Relaxed surfaces of Ti2Zr3CuBi3 (P63/mcm)

Miller indices refer to the conventional cell with roughly a = 8.6 Å, c = 5.8 Å. A slab's termination, or an adsorbate's site, needn't be the most stable one. Unless it was free, the lattice is the bulk crystal's, which may come from another functional.

A (10-10) slab (12 Bi, 4 Cu, 8 Ti and 12 Zr atoms), relaxed in r2SCAN+rVV10:
36
Lattice="5.7466 0 0 0 8.6018 0 0 0 28.2733" pbc="T T F"
Bi 4.309 2.423 7.31
Bi 1.437 6.178 7.31
Ti 0 0 8.172
Ti 2.873 0 8.172
Zr 1.436 3.168 8.424
Zr 4.31 5.434 8.424
Cu 0 4.301 10.321
Cu 2.873 4.301 10.32
Zr 4.31 2.072 10.383
Zr 1.437 6.53 10.383
Bi 1.436 0.981 10.485
Bi 4.31 7.621 10.485
Zr 1.437 3.242 12.338
Zr 4.309 5.36 12.338
Ti 0 0 12.931
Ti 2.873 0 12.931
Bi 4.31 2.588 13.322
Bi 1.436 6.014 13.322
Bi 1.436 1.713 14.951
Bi 4.31 6.889 14.951
Ti 0 4.301 15.343
Ti 2.873 4.301 15.343
Zr 4.309 1.059 15.936
Zr 1.437 7.543 15.936
Bi 4.31 3.32 17.788
Bi 1.436 5.282 17.788
Zr 1.437 2.229 17.891
Zr 4.31 6.373 17.891
Cu 0 0 17.953
Cu 2.873 0 17.953
Zr 4.31 1.133 19.849
Zr 1.436 7.469 19.849
Ti 0 4.301 20.102
Ti 2.873 4.301 20.101
Bi 1.437 1.878 20.963
Bi 4.309 6.724 20.963

A (11-20) slab (24 Bi, 8 Cu, 16 Ti and 24 Zr atoms), relaxed in r2SCAN+rVV10:
72
Lattice="5.7466 0 0 0 14.8987 0 0 0 32.3621" pbc="T T F"
Zr 4.31 0 7.849
Bi 4.31 3.112 7.914
Bi 4.31 11.786 7.914
Zr 1.437 2.198 8.718
Bi 4.31 7.449 8.661
Zr 1.436 12.7 8.718
Cu 0.24 0 9.637
Cu 2.634 0 9.637
Ti 2.885 4.873 9.841
Ti 5.735 4.874 9.841
Ti 2.884 10.025 9.841
Ti 5.735 10.025 9.841
Bi 1.437 7.449 10.264
Zr 4.309 1.853 10.755
Zr 4.311 13.045 10.755
Bi 1.436 2.903 11.519
Bi 1.437 11.996 11.519
Zr 4.31 7.449 11.749
Zr 1.437 0 12.023
Bi 4.31 4.507 12.376
Bi 4.31 10.392 12.376
Zr 1.437 5.665 12.773
Zr 1.437 9.233 12.773
Bi 4.31 0 13.103
Cu 2.94 7.45 14.026
Cu 5.68 7.449 14.026
Ti 2.889 2.464 14.09
Ti 5.73 2.464 14.09
Ti 2.89 12.435 14.09
Ti 5.731 12.435 14.09
Bi 1.437 0 15.003
Zr 4.31 5.479 15.155
Zr 4.31 9.42 15.155
Bi 1.436 4.554 15.626
Bi 1.437 10.345 15.626
Zr 4.31 0 16.136
Zr 1.437 7.449 16.226
Bi 4.31 2.895 16.736
Bi 4.31 12.003 16.736
Zr 1.437 1.97 17.207
Zr 1.436 12.928 17.207
Bi 4.31 7.449 17.36
Cu 0.066 0 18.337
Cu 2.807 0 18.337
Ti 0.016 4.985 18.272
Ti 2.857 4.985 18.272
Ti 0.016 9.913 18.272
Ti 2.857 9.913 18.272
Bi 1.437 7.449 19.259
Zr 4.31 1.784 19.589
Zr 4.31 13.115 19.589
Bi 1.437 2.942 19.986
Bi 1.437 11.956 19.986
Zr 4.31 7.449 20.339
Zr 1.437 0 20.613
Bi 4.31 4.546 20.843
Bi 4.309 10.352 20.843
Zr 1.437 5.596 21.607
Zr 1.436 9.303 21.607
Bi 4.31 0 22.098
Ti 0.011 2.575 22.522
Ti 2.862 2.576 22.522
Ti 0.012 12.323 22.522
Ti 2.862 12.323 22.522
Cu 3.113 7.45 22.726
Cu 5.507 7.449 22.726
Zr 4.31 5.251 23.644
Zr 4.31 9.648 23.644
Bi 1.437 0 23.701
Bi 1.437 4.337 24.448
Bi 1.436 10.562 24.448
Zr 1.437 7.449 24.513

A (21-30) slab (24 Bi, 8 Cu, 16 Ti and 24 Zr atoms, net moment 0.9 μB), relaxed in r2SCAN+rVV10 with the first 32 atoms held:
72
Lattice="5.7466 0 0 0 22.7582 0 0 0 27.8493" pbc="T T F"
Ti 0 8.128 11.578
Ti 2.873 8.128 11.578
Zr 4.31 15.112 11.787
Bi 4.31 0.916 11.902
Zr 4.31 20.711 11.891
Bi 4.31 5.512 12.031
Cu 0 13.005 12.517
Cu 2.873 13.005 12.517
Bi 1.437 20.497 13.003
Bi 1.437 2.335 13.131
Zr 1.437 5.298 13.143
Zr 1.437 10.898 13.247
Ti 0 17.881 13.455
Ti 2.873 17.881 13.455
Bi 4.31 9.827 13.617
Zr 4.31 3.191 13.873
Zr 1.437 14.69 13.977
Bi 1.437 8.054 14.232
Ti 0 0 14.394
Ti 2.873 0 14.394
Zr 4.31 6.984 14.603
Zr 4.31 12.583 14.706
Bi 4.31 15.546 14.718
Bi 4.31 20.142 14.846
Cu 0 4.877 15.332
Cu 2.873 4.877 15.332
Bi 1.437 12.369 15.819
Bi 1.437 16.965 15.947
Zr 1.437 19.928 15.958
Zr 1.437 2.77 16.062
Ti 0 9.753 16.271
Ti 2.873 9.753 16.271
Bi 1.428 18.369 7.328
Zr 1.437 21.479 7.8
Zr 4.301 19.181 8.27
Bi 1.449 1.772 8.476
Zr 4.322 0.71 9.042
Bi 4.304 13.784 9.003
Ti 2.883 16.363 8.968
Ti 5.735 16.355 8.972
Cu 3.108 21.158 9.564
Cu 5.516 21.152 9.565
Bi 1.433 5.872 10.062
Bi 1.437 10.315 10.204
Zr 1.432 13.461 10.323
Zr 1.441 19.126 10.344
Ti 0.028 3.216 10.695
Ti 2.848 3.213 10.703
Bi 4.312 17.985 10.903
Zr 4.31 11.333 11.021
Zr 1.436 22.751 11.029
Bi 1.438 16.22 11.466
Bi 4.308 1.661 16.384
Zr 1.437 6.549 16.828
Zr 4.31 17.888 16.821
Bi 1.434 22.655 16.946
Ti 2.898 14.668 17.147
Ti 5.718 14.665 17.154
Zr 4.314 4.421 17.526
Zr 4.306 21.513 17.505
Bi 4.31 7.566 17.645
Bi 4.313 12.009 17.787
Cu 0.231 19.488 18.285
Cu 2.638 19.482 18.286
Bi 1.443 4.097 18.846
Zr 1.424 17.171 18.808
Ti 0.011 1.527 18.877
Ti 2.864 1.519 18.881
Bi 4.298 16.109 19.373
Zr 1.445 21.458 19.579
Zr 4.309 19.161 20.05
Bi 4.319 22.271 20.522
